Relaxed surfaces of InS5Ga4 (Pnnm)

Miller indices refer to the conventional cell with roughly a = 24.3 Å, b = 10.0 Å, c = 3.6 Å. A slab's termination, or an adsorbate's site, needn't be the most stable one. Unless it was free, the lattice is the bulk crystal's, which may come from another functional.

A (110) slab (32 Ga, 8 In and 40 S atoms), relaxed in r2SCAN+rVV10:
80
Lattice="3.645 0 0 0 26.5063 0 0 0 35.8248" pbc="T T F"
In 0 2.283 7.52
S 1.822 0.592 7.656
S 1.822 5.949 8.381
Ga 0 4.609 8.708
S 0 8.918 9.646
Ga 1.822 0.417 10.045
S 0 25.531 10.365
S 1.822 11.886 10.522
In 1.822 7.477 10.558
S 0 3.977 10.927
Ga 0 10.637 11.247
Ga 1.822 2.524 11.285
S 0 14.851 11.368
Ga 1.822 13.624 12.12
S 1.822 17.79 12.184
S 0 20.948 12.535
Ga 0 25.41 12.742
Ga 0 16.602 12.96
S 1.822 24.012 13.04
Ga 1.822 6.821 13.088
Ga 1.822 19.898 13.31
S 1.822 2.447 13.577
Ga 0 10.035 13.606
S 0 5.657 13.898
Ga 0 1.004 13.964
S 1.822 8.751 14.358
Ga 1.822 13.001 14.469
S 0 11.702 15.19
Ga 0 15.969 15.318
Ga 1.822 23.899 15.388
S 0 22.496 15.704
In 1.822 19.181 15.878
S 1.822 14.668 16.057
S 0 0.924 16.267
In 0 6.11 16.448
Ga 1.822 25.985 16.651
S 0 17.686 16.84
S 1.822 4.408 16.871
S 1.822 9.708 17.696
Ga 0 8.321 17.84
Ga 0 21.964 17.985
S 1.822 20.577 18.129
S 0 12.599 18.985
S 1.822 25.877 18.954
Ga 1.822 4.3 19.173
In 0 24.175 19.377
S 0 2.855 19.558
S 1.822 15.617 19.768
In 1.822 11.104 19.947
S 0 7.789 20.121
Ga 1.822 6.386 20.436
Ga 0 14.316 20.507
S 0 18.583 20.635
Ga 1.822 17.284 21.356
S 1.822 21.534 21.467
Ga 0 2.775 21.861
S 0 24.628 21.927
S 1.822 1.331 22.248
Ga 0 20.25 22.219
Ga 1.822 10.387 22.515
Ga 1.822 23.464 22.737
S 1.822 6.273 22.785
Ga 0 13.683 22.865
Ga 0 4.875 23.083
S 0 9.337 23.29
S 1.822 12.495 23.641
Ga 1.822 16.661 23.705
Ga 1.822 1.255 24.539
S 0 15.434 24.457
Ga 0 19.649 24.578
S 0 26.308 24.898
S 1.822 18.399 25.303
In 1.822 22.808 25.266
S 0 4.754 25.459
Ga 1.822 3.362 25.78
S 0 21.367 26.179
Ga 0 25.676 27.117
S 1.822 24.337 27.444
S 1.822 3.187 28.168
In 0 1.496 28.305

A (010) slab (32 Ga, 8 In and 40 S atoms), relaxed in r2SCAN+rVV10:
80
Lattice="3.645 0 0 0 24.5443 0 0 0 39.358" pbc="T T F"
S 1.822 2.749 7.174
In 0 4.286 7.828
S 0 0.238 9.07
Ga 1.822 1.624 9.34
Ga 0 6.064 9.725
S 1.822 7.416 9.913
S 1.822 22.338 10.964
Ga 0 23.723 11.246
Ga 1.822 3.101 11.292
S 0 4.592 11.495
S 0 9.673 12.208
In 1.822 7.999 12.531
S 0 19.901 12.812
Ga 1.822 21.266 13.13
Ga 0 0.648 13.184
S 1.822 2.151 13.357
S 1.822 12.084 14.137
Ga 0 10.654 14.345
S 1.822 17.13 14.324
Ga 1.822 6.407 14.603
Ga 0 18.37 14.705
S 0 5.032 14.896
Ga 1.822 22.748 15.067
S 0 24.259 15.259
S 0 14.482 16.036
Ga 0 9.191 16.294
Ga 1.822 13.061 16.275
S 1.822 7.723 16.503
In 0 20.01 16.8
S 1.822 2.742 17.148
S 1.822 21.783 17.129
In 0 4.455 17.443
S 1.822 16.897 17.896
Ga 0 15.466 18.149
Ga 1.822 11.588 18.208
S 0 10.124 18.403
S 0 0.282 19.041
Ga 1.822 1.747 19.245
S 0 19.6 19.41
Ga 0 5.979 19.568
Ga 1.822 18.251 19.79
S 1.822 7.328 19.948
Ga 0 14.019 20.113
S 1.822 12.554 20.317
S 1.822 22.396 20.955
Ga 1.822 3.193 21.209
Ga 0 23.861 21.15
S 0 4.625 21.462
In 1.822 16.727 21.915
S 0 9.511 22.229
S 0 15.014 22.21
In 1.822 7.738 22.558
S 0 19.996 22.855
Ga 0 0.789 23.083
Ga 1.822 21.463 23.064
S 1.822 2.21 23.322
S 1.822 11.987 24.099
Ga 0 10.475 24.291
S 1.822 17.304 24.462
Ga 1.822 6.098 24.653
Ga 0 18.679 24.755
S 0 4.858 25.034
Ga 1.822 22.926 25.013
S 0 24.356 25.221
S 0 14.423 26.001
Ga 0 8.994 26.228
Ga 1.822 12.92 26.174
S 1.822 7.629 26.546
In 0 20.271 26.827
S 1.822 21.945 27.15
S 1.822 16.864 27.863
Ga 1.822 11.451 28.112
Ga 0 15.373 28.066
S 0 10.066 28.394
S 0 19.688 29.445
Ga 1.822 18.336 29.633
Ga 0 13.896 30.018
S 1.822 12.51 30.288
In 1.822 16.559 31.53
S 0 15.021 32.184

A (210) slab (32 Ga, 8 In and 40 S atoms), relaxed in r2SCAN+rVV10 with the first 35 atoms held:
80
Lattice="3.645 0 0 0 31.6712 0 0 0 29.2766" pbc="T T F"
S 0 28.469 11.939
Ga 1.822 24.835 12.045
In 1.822 12.805 12.43
Ga 1.822 6.407 12.723
Ga 0 9.521 12.684
Ga 1.822 27.188 12.674
Ga 0 3.319 12.769
S 0 23.592 12.834
Ga 1.822 0.108 13.192
S 1.822 20.092 13.214
Ga 0 16.119 13.407
S 1.822 8.497 13.743
S 0 11.6 13.683
S 0 5.407 13.796
S 1.822 2.341 13.875
S 1.822 14.815 13.997
In 0 18.623 14.143
S 0 30.939 14.351
S 1.822 27.774 14.926
Ga 0 24.17 15.086
Ga 0 26.522 15.69
S 1.822 22.918 15.851
S 0 19.754 16.426
In 0 0.398 16.634
S 1.822 4.207 16.78
S 1.822 16.68 16.901
S 1.822 10.524 17.034
S 0 13.614 16.981
S 0 7.421 17.094
Ga 0 2.902 17.37
Ga 1.822 18.913 17.585
S 1.822 30.6 17.562
S 0 27.101 17.942
Ga 0 15.702 18.008
Ga 1.822 23.504 18.103
S 1.822 21.824 7.014
Ga 0 18.31 7.69
Ga 0 20.768 7.763
S 1.822 16.891 8.045
S 0 13.507 8.687
S 1.822 29.559 8.946
In 0 25.757 9.062
S 0 7.32 9.236
S 1.822 10.397 9.194
S 0 1.11 9.307
S 1.822 4.213 9.28
Ga 0 28.338 9.614
Ga 1.822 12.729 9.745
S 1.822 24.21 9.795
Ga 0 9.461 10.25
S 0 20.835 10.173
Ga 0 3.221 10.335
Ga 1.822 6.345 10.297
Ga 1.822 17.237 10.423
In 1.822 31.643 10.579
Ga 1.822 19.608 10.954
S 0 15.949 11.07
Ga 1.822 12.59 18.05
Ga 0 9.486 18.101
In 1.822 6.261 18.441
Ga 1.822 25.876 18.703
S 0 22.21 18.83
S 0 2.886 19.75
Ga 1.822 30.675 19.941
Ga 1.822 1.461 20.076
In 1.822 19.018 20.197
Ga 0 15.779 20.44
Ga 0 9.548 20.54
Ga 1.822 12.658 20.476
S 0 29.644 20.729
S 1.822 26.438 20.993
Ga 1.822 6.292 21.11
Ga 0 22.3 21.153
S 0 11.692 21.546
S 1.822 14.79 21.494
S 0 17.889 21.471
S 1.822 8.628 21.62
In 0 24.869 21.646
S 1.822 21.091 21.831
S 0 5.477 22.122
